YCd4SbO4 (P4/mmm)

This crystal was modelled from YCd4AsO4 (P4/mmm; itself a randomly generated crystal) by replacing As by Sb.

We optimised the atoms and lattice with plane-wave PBE, keeping the symmetry. We then ran the hybrid HSE06 on the result. For comparison we relaxed it with the machine-learned potential SevenNet-l3i5 and r2SCAN.

Computing times, on virtual CPUs of a shared Intel Xeon (Granite Rapids) server
Method | k-points | One run
PBE | 6×6×4 | 51 s on 1 CPU
r2SCAN | 6×6×4 | 45 s on 1 CPU
HSE06 | 4×4×2 | 3.6 min on 1 CPU
SevenNet-l3i5 | n/a | under 1 s on 1 CPU
One run is the wall time to compute the 10-atom cell from scratch, at fixed geometry with those k-points, plus any analysis of its bands, orbitals and charges, which differs between methods.

Band gap (eV): PBE gives 0.00, HSE06 gives 0.56, r2SCAN gives 0.33
Formation energy (eV/atom): PBE gives −1.202, SevenNet-l3i5 gives −1.232
Volume per atom (Å³): PBE gives 18.47, SevenNet-l3i5 gives 18.66, r2SCAN gives 17.88
Bulk modulus (GPa): PBE gives 75, SevenNet-l3i5 gives 70, r2SCAN gives 88
Shear modulus (GPa): PBE gives 26, SevenNet-l3i5 gives 21, r2SCAN gives 33
Debye temperature from elasticity (K): PBE gives 252, SevenNet-l3i5 gives 230, r2SCAN gives 283
Highest TO phonon at Γ (cm⁻¹): PBE gives 450, SevenNet-l3i5 gives 420

It has no band gap in PBE.

At 0 K, PBE finds no imaginary vibration at the zone centre.

The crystal is tetragonal (P4/mmm). Its primitive cell in extended XYZ format, in Å:
10
Lattice="4.745 0 0 0 4.745 0 0 0 8.2026" pbc="T T T"
O 2.372 2.372 1.879
O 2.372 0 4.101
O 0 2.372 4.101
O 2.372 2.372 6.324
Sb 0 0 0
Y 2.372 2.372 4.101
Cd 0 2.372 1.808
Cd 2.372 0 1.808
Cd 2.372 0 6.395
Cd 0 2.372 6.395

Y has 6 O at 2.22 to 2.37 Å; Cd has 3 O at 2.29 to 2.37 and 2 Sb at 2.98 Å.